Relaxed surfaces of Li2MnSiO4 (Pmn21)

Miller indices refer to the conventional cell with roughly a = 6.3 Å, b = 5.4 Å, c = 5.0 Å. A slab's termination, or an adsorbate's site, needn't be the most stable one. Unless it was free, the lattice is the bulk crystal's, which may come from another functional.

A (120) slab with OH added as an adsorbate (1 H, 24 Li, 12 Mn, 49 O and 12 Si atoms, net moment 1 μB), relaxed in r2SCAN+U with the first 24 atoms held:
98
Lattice="9.9364 0 0 -4.9682 13.7084 0 0 0 22.4606" pbc="T T F"
Li -2.506 10.815 5.991
Li 2.46 10.819 5.988
O 0.601 11.046 6.006
O 5.57 11.043 6.006
Mn -0.005 9.18 6.276
Mn 4.957 9.18 6.277
O -1.984 8.994 6.352
O 2.976 8.996 6.352
O -1.616 12.031 7.13
O 3.353 12.034 7.124
O -4.357 13.532 7.052
O 0.608 13.533 7.053
Si 0.026 12.024 7.192
Si 4.995 12.025 7.189
Li -2.5 13.686 7.176
Li 2.465 13.688 7.176
Si -2.428 8.297 7.792
O 0.884 8.257 7.799
Si 2.539 8.297 7.792
O 5.854 8.259 7.795
O -1.815 6.847 8.042
O 3.155 6.848 8.04
Li 0.001 6.587 8.106
Li 4.972 6.588 8.106
Mn 5.044 1.192 8.441
Mn 0.083 1.184 8.456
Li 2.488 2.956 8.543
Li 7.47 2.959 8.556
O 0.634 3.131 8.612
O 5.613 3.125 8.584
O 0.456 11.368 8.643
O 5.434 11.371 8.647
O 2.959 1.063 8.706
O 7.943 1.071 8.701
Mn -2.429 11.289 8.909
Mn 2.524 11.296 8.927
O -1.949 9.321 9.001
O 3.032 9.326 8.999
Li 0.049 9.483 9.161
Li 5.003 9.496 9.222
Li 2.565 5.836 9.507
Li 7.547 5.852 9.532
O 0.603 5.607 9.637
O 5.594 5.587 9.612
O 3.392 4.077 9.725
Si 0.047 4.078 9.794
Si 5.025 4.062 9.771
O 8.351 4.092 9.752
O 0.873 0.455 10.246
Si 2.505 0.467 10.193
O 5.853 0.458 10.209
Si 7.486 0.47 10.187
O 3.089 12.654 10.348
Li 0.055 12.432 10.384
Li 5.008 12.39 10.434
O -1.928 12.639 10.36
Li 2.569 8.718 10.787
Li -2.452 8.78 10.777
O 0.585 8.941 10.903
O 5.414 8.921 11.034
Mn 5.077 6.929 11.057
Mn 0.09 6.984 11.076
O 2.987 6.82 11.219
O 0.511 3.483 11.28
O 5.476 3.462 11.259
O -1.983 6.92 11.317
O 3.118 1.402 11.371
O 8.07 1.418 11.371
Li -0.006 1.589 11.434
Li 4.984 1.569 11.421
Mn 2.592 3.346 11.5
Mn 7.562 3.371 11.538
O 0.758 11.45 11.778
Li -2.635 11.646 11.841
Li 2.583 11.625 11.928
Si 0.101 10.032 12.043
O 5.433 11.374 11.977
O -1.559 10.069 12.077
Si 4.97 9.88 12.314
O 3.293 9.791 12.504
Si 2.608 6.221 12.698
Li 5.01 4.549 12.79
Li 0.083 4.619 12.805
O 5.918 6.186 12.838
Si 7.557 6.244 12.776
O 3.149 4.711 12.895
O 8.17 4.746 12.893
O 0.981 6.314 12.881
O 0.519 9.393 13.509
Mn -2.295 9.123 13.68
O 5.657 9.252 13.668
O 3.336 7.235 13.791
Mn 2.288 8.812 13.866
O -1.809 7.222 13.961
Li 5.163 7.459 13.995
Li 0.061 7.449 14.235
O 1.51 8.13 15.424
H 2.101 7.442 15.747

A (120) slab with O added as an adsorbate (24 Li, 12 Mn, 49 O and 12 Si atoms), relaxed in r2SCAN+U with the first 24 atoms held:
97
Lattice="9.9364 0 0 -4.9682 13.7084 0 0 0 22.4606" pbc="T T F"
Li -2.506 10.815 5.991
Li 2.46 10.819 5.988
O 0.601 11.046 6.006
O 5.57 11.043 6.006
Mn -0.005 9.18 6.276
Mn 4.957 9.18 6.277
O -1.984 8.994 6.352
O 2.976 8.996 6.352
O -1.616 12.031 7.13
O 3.353 12.034 7.124
O -4.357 13.532 7.052
O 0.608 13.533 7.053
Si 0.026 12.024 7.192
Si 4.995 12.025 7.189
Li -2.5 13.686 7.176
Li 2.465 13.688 7.176
Si -2.428 8.297 7.792
O 0.884 8.257 7.799
Si 2.539 8.297 7.792
O 5.854 8.259 7.795
O -1.815 6.847 8.042
O 3.155 6.848 8.04
Li 0.001 6.587 8.106
Li 4.972 6.588 8.106
Mn 0.081 1.216 8.42
Mn 5.037 1.221 8.406
Li 2.47 2.995 8.521
Li 7.438 2.998 8.51
O 0.614 3.167 8.582
O 5.571 3.161 8.554
O 0.465 11.361 8.64
O 5.436 11.365 8.64
O 2.957 1.103 8.675
O 7.938 1.11 8.663
Mn -2.432 11.279 8.919
Mn 2.538 11.292 8.916
O -1.926 9.313 9.006
O 3.024 9.32 9.004
Li 0.065 9.472 9.197
Li 5.017 9.495 9.193
Li 2.526 5.866 9.536
Li 7.52 5.871 9.543
O 5.56 5.605 9.614
O 3.349 4.116 9.72
O 8.32 4.106 9.722
O 0.575 5.626 9.654
Si 0.015 4.092 9.777
Si 4.982 4.082 9.756
Si 7.491 0.492 10.143
O 0.876 0.47 10.199
Si 2.507 0.492 10.158
O 5.857 0.48 10.169
Li 0.068 12.466 10.312
O -1.889 12.675 10.311
O 3.11 12.682 10.292
Li 5.054 12.408 10.398
Li -2.445 8.767 10.815
Li 2.575 8.776 10.808
Mn 4.976 6.97 11.02
O 5.508 8.928 10.951
Mn 0.055 6.968 11.124
O 0.605 8.938 11.061
O 5.42 3.449 11.23
O 3.098 1.423 11.348
O 8.071 1.415 11.343
O 0.469 3.476 11.255
O 2.9 6.887 11.343
Li -0.011 1.585 11.402
Li 4.958 1.569 11.388
O -2.009 6.903 11.359
Mn 7.5 3.346 11.482
Mn 2.549 3.365 11.494
O 0.754 11.503 11.734
Li 2.592 11.697 11.837
O 5.654 11.414 11.888
Li -2.482 11.704 11.857
Si 0.075 10.117 12.063
Si 5.097 9.949 12.191
O 3.428 9.993 12.243
O -1.543 10.06 12.158
O 5.774 6.147 12.741
Li 4.907 4.521 12.759
Li -0.029 4.558 12.774
Si 2.507 6.23 12.811
Si 7.414 6.186 12.764
O 3.056 4.709 12.917
O 8.047 4.69 12.867
O 0.861 6.251 12.937
O 5.626 9.253 13.59
Mn 2.569 9.048 13.749
O 0.663 9.799 13.667
Mn -2.286 9.088 13.85
O -2.072 7.073 14.042
O 3.153 7.2 13.972
Li 5.081 7.423 13.961
Li -0.216 7.126 14.236
O -0.272 9.001 14.493

A (120) slab with O added as an adsorbate (24 Li, 12 Mn, 49 O and 12 Si atoms, net moment 2 μB), relaxed in r2SCAN+U with the first 24 atoms held:
97
Lattice="9.9364 0 0 -4.9682 13.7084 0 0 0 22.4606" pbc="T T F"
Li -2.506 10.815 5.991
Li 2.46 10.819 5.988
O 0.601 11.046 6.006
O 5.57 11.043 6.006
Mn -0.005 9.18 6.276
Mn 4.957 9.18 6.277
O -1.984 8.994 6.352
O 2.976 8.996 6.352
O -1.616 12.031 7.13
O 3.353 12.034 7.124
O -4.357 13.532 7.052
O 0.608 13.533 7.053
Si 0.026 12.024 7.192
Si 4.995 12.025 7.189
Li -2.5 13.686 7.176
Li 2.465 13.688 7.176
Si -2.428 8.297 7.792
O 0.884 8.257 7.799
Si 2.539 8.297 7.792
O 5.854 8.259 7.795
O -1.815 6.847 8.042
O 3.155 6.848 8.04
Li 0.001 6.587 8.106
Li 4.972 6.588 8.106
Mn 5.046 1.193 8.443
Mn 0.082 1.183 8.455
Li 2.487 2.956 8.545
Li 7.469 2.96 8.556
O 0.632 3.129 8.611
O 5.612 3.126 8.589
O 0.457 11.368 8.643
O 5.434 11.371 8.647
O 2.96 1.063 8.705
O 7.941 1.07 8.701
Mn -2.429 11.29 8.909
Mn 2.525 11.295 8.924
O -1.948 9.322 9.001
O 3.032 9.326 8.999
Li 0.048 9.483 9.159
Li 5.004 9.494 9.22
Li 2.563 5.836 9.507
Li 7.544 5.853 9.534
O 0.601 5.605 9.633
O 5.589 5.59 9.618
O 3.389 4.077 9.726
Si 0.045 4.075 9.793
Si 5.022 4.064 9.775
O 8.348 4.091 9.751
O 0.874 0.453 10.244
Si 2.507 0.468 10.193
O 5.853 0.458 10.212
Si 7.486 0.469 10.187
O 3.088 12.653 10.347
Li 0.058 12.43 10.39
Li 5.011 12.39 10.431
O -1.923 12.64 10.359
Li 2.565 8.72 10.786
Li -2.452 8.777 10.776
O 0.58 8.941 10.902
O 5.419 8.921 11.03
Mn 5.066 6.929 11.066
Mn 0.086 6.98 11.069
O 2.972 6.826 11.212
O 0.509 3.481 11.279
O 5.472 3.464 11.264
O -1.987 6.918 11.319
O 3.117 1.404 11.37
O 8.072 1.417 11.37
Li -0.004 1.587 11.434
Li 4.981 1.571 11.422
Mn 2.592 3.349 11.504
Mn 7.559 3.369 11.537
O 0.754 11.446 11.793
Li -2.62 11.649 11.845
Li 2.582 11.63 11.921
Si 0.099 10.025 12.046
O 5.453 11.377 11.971
O -1.559 10.062 12.087
Si 4.978 9.887 12.305
O 3.302 9.812 12.487
Si 2.592 6.229 12.693
Li 0.072 4.608 12.807
Li 5.008 4.557 12.799
Si 7.554 6.245 12.78
O 3.148 4.724 12.888
O 8.158 4.743 12.895
O 5.914 6.199 12.85
O 0.964 6.301 12.873
O 0.517 9.374 13.511
Mn -2.311 9.112 13.682
O 5.645 9.252 13.666
O 3.308 7.249 13.78
Mn 2.32 8.868 13.887
O -1.794 7.22 13.96
Li 5.135 7.458 14.016
Li 0.084 7.426 14.202
O 1.627 8.288 15.414

A (120) slab with O2H added as an adsorbate (1 H, 24 Li, 12 Mn, 50 O and 12 Si atoms, net moment 1 μB), relaxed in r2SCAN+U with the first 24 atoms held:
99
Lattice="9.9364 0 0 -4.9682 13.7084 0 0 0 22.4606" pbc="T T F"
Li -2.506 10.815 5.991
Li 2.46 10.819 5.988
O 0.601 11.046 6.006
O 5.57 11.043 6.006
Mn -0.005 9.18 6.276
Mn 4.957 9.18 6.277
O -1.984 8.994 6.352
O 2.976 8.996 6.352
O -1.616 12.031 7.13
O 3.353 12.034 7.124
O -4.357 13.532 7.052
O 0.608 13.533 7.053
Si 0.026 12.024 7.192
Si 4.995 12.025 7.189
Li -2.5 13.686 7.176
Li 2.465 13.688 7.176
Si -2.428 8.297 7.792
O 0.884 8.257 7.799
Si 2.539 8.297 7.792
O 5.854 8.259 7.795
O -1.815 6.847 8.042
O 3.155 6.848 8.04
Li 0.001 6.587 8.106
Li 4.972 6.588 8.106
Mn 0.064 1.172 8.454
Mn 5.04 1.172 8.462
Li 2.466 2.957 8.556
Li 7.438 2.952 8.556
O 0.605 3.114 8.595
O 5.579 3.117 8.615
O 0.465 11.373 8.647
O 5.436 11.372 8.646
O 2.958 1.073 8.707
O 7.919 1.063 8.71
Mn -2.427 11.303 8.925
Mn 2.539 11.292 8.933
O -1.941 9.329 8.993
O 3.038 9.323 8.996
Li 0.046 9.499 9.165
Li 5.023 9.492 9.196
Li 7.507 5.841 9.519
Li 2.539 5.851 9.51
O 0.586 5.584 9.6
O 5.559 5.588 9.616
O 3.35 4.094 9.741
O 8.323 4.086 9.744
Si 0.02 4.06 9.777
Si 4.981 4.067 9.786
O 0.874 0.45 10.233
Si 2.506 0.483 10.196
O 5.842 0.453 10.246
Si 7.475 0.466 10.202
Li 0.082 12.4 10.446
Li 5.025 12.409 10.418
O -1.887 12.666 10.361
O 3.078 12.651 10.365
Li -2.422 8.769 10.768
Li 2.524 8.766 10.797
O 0.53 8.926 10.912
Mn 0.013 6.97 10.983
Mn 5.009 6.962 11.018
O 5.55 8.919 10.989
O 2.934 6.883 11.233
O 0.479 3.47 11.265
O 5.42 3.482 11.284
O -2.046 6.892 11.302
O 3.084 1.441 11.375
O 8.068 1.42 11.374
Li -0.007 1.579 11.431
Li 4.948 1.581 11.436
Mn 2.564 3.397 11.545
Mn 7.505 3.354 11.517
O 0.726 11.388 11.902
O 5.609 11.408 11.895
Li -2.497 11.666 11.861
Li 2.552 11.65 11.956
Si 0.098 9.948 12.129
O 3.375 9.893 12.204
O -1.557 10.011 12.182
Si 5.015 9.953 12.156
Si 2.463 6.296 12.693
Li -0.054 4.573 12.76
Li 4.948 4.609 12.8
O 0.83 6.219 12.756
Si 7.462 6.25 12.764
O 5.817 6.278 12.846
O 8.022 4.735 12.9
O 3.096 4.817 12.917
O 0.565 9.203 13.547
O 5.522 9.343 13.641
Mn -2.431 9.086 13.697
O 2.963 7.377 13.84
O -1.862 7.217 13.941
Li 0.004 7.406 13.939
Li 4.878 7.492 13.931
Mn 2.447 9.226 13.938
H 4.531 10.017 14.737
O 2.721 10.847 14.823
O 3.72 9.959 15.351

A (120) slab (24 Li, 12 Mn, 48 O and 12 Si atoms), relaxed in r2SCAN+U with the first 24 atoms held:
96
Lattice="9.9364 0 0 -4.9682 13.7084 0 0 0 22.4606" pbc="T T F"
Li -2.506 10.815 5.991
Li 2.46 10.819 5.988
O 0.601 11.046 6.006
O 5.57 11.043 6.006
Mn -0.005 9.18 6.276
Mn 4.957 9.18 6.277
O -1.984 8.994 6.352
O 2.976 8.996 6.352
O -1.616 12.031 7.13
O 3.353 12.034 7.124
O -4.357 13.532 7.052
O 0.608 13.533 7.053
Si 0.026 12.024 7.192
Si 4.995 12.025 7.189
Li -2.5 13.686 7.176
Li 2.465 13.688 7.176
Si -2.428 8.297 7.792
O 0.884 8.257 7.799
Si 2.539 8.297 7.792
O 5.854 8.259 7.795
O -1.815 6.847 8.042
O 3.155 6.848 8.04
Li 0.001 6.587 8.106
Li 4.972 6.588 8.106
Mn 0.071 1.188 8.443
Mn 5.039 1.19 8.444
Li 2.471 2.972 8.543
Li 7.441 2.974 8.542
O 0.611 3.133 8.596
O 5.581 3.134 8.596
O 0.467 11.371 8.647
O 5.431 11.371 8.646
O 2.956 1.083 8.695
O 7.924 1.084 8.694
Mn -2.432 11.292 8.919
Mn 2.54 11.293 8.916
O -1.937 9.324 8.995
O 3.033 9.324 8.995
Li 0.048 9.495 9.19
Li 5.017 9.493 9.19
Li 2.548 5.856 9.529
Li 7.517 5.858 9.533
O 0.593 5.6 9.624
O 5.561 5.6 9.626
O 3.358 4.098 9.737
O 8.326 4.099 9.738
Si 0.022 4.074 9.78
Si 4.99 4.075 9.781
O 0.874 0.456 10.223
Si 2.507 0.48 10.18
O 5.842 0.457 10.223
Si 7.475 0.481 10.18
O -1.891 12.663 10.337
O 3.077 12.664 10.337
Li 0.065 12.406 10.428
Li 5.034 12.406 10.429
Li -2.434 8.769 10.77
Li 2.528 8.769 10.768
Mn 0.053 6.972 11.042
Mn 5.017 6.972 11.042
O 0.545 8.941 10.966
O 5.516 8.94 10.968
O 0.472 3.471 11.266
O 5.439 3.471 11.266
O -2.021 6.892 11.314
O 2.945 6.892 11.314
O 3.096 1.421 11.365
O 8.065 1.421 11.365
Li -0.011 1.582 11.416
Li 4.956 1.582 11.417
Mn 2.555 3.366 11.516
Mn 7.522 3.366 11.516
O 0.668 11.418 11.922
O 5.639 11.416 11.923
Li -2.481 11.676 11.857
Li 2.483 11.679 11.855
O -1.599 10.005 12.17
Si 0.056 9.967 12.171
O 3.365 10.009 12.161
Si 5.02 9.968 12.168
Li -0.02 4.575 12.783
Li 4.949 4.576 12.783
O 0.865 6.229 12.833
Si 2.507 6.238 12.77
O 5.834 6.231 12.832
Si 7.477 6.239 12.769
O 3.093 4.731 12.907
O 8.06 4.731 12.908
O 0.502 9.268 13.608
O 5.454 9.268 13.61
Mn -2.502 9.083 13.682
Mn 2.482 9.085 13.684
O -1.886 7.22 13.954
O 3.082 7.218 13.955
Li -0.024 7.448 13.971
Li 4.942 7.443 13.972
